Relaxed crystal structures

SmNiGa4 (Cmcm), relaxed in PBEsol:
{"group": "Cmcm", "cell": {"a": 4.08, "b": 15.312, "c": 6.484}, "sites": [["Sm", "4c", 0, 0.3835, 0.25], ["Ni", "4c", 0, 0.7237, 0.25], ["Ga", "4a", 0, 0, 0], ["Ga", "4c", 0, 0.573, 0.25], ["Ga", "8f", 0, 0.1874, 0.0519]]}
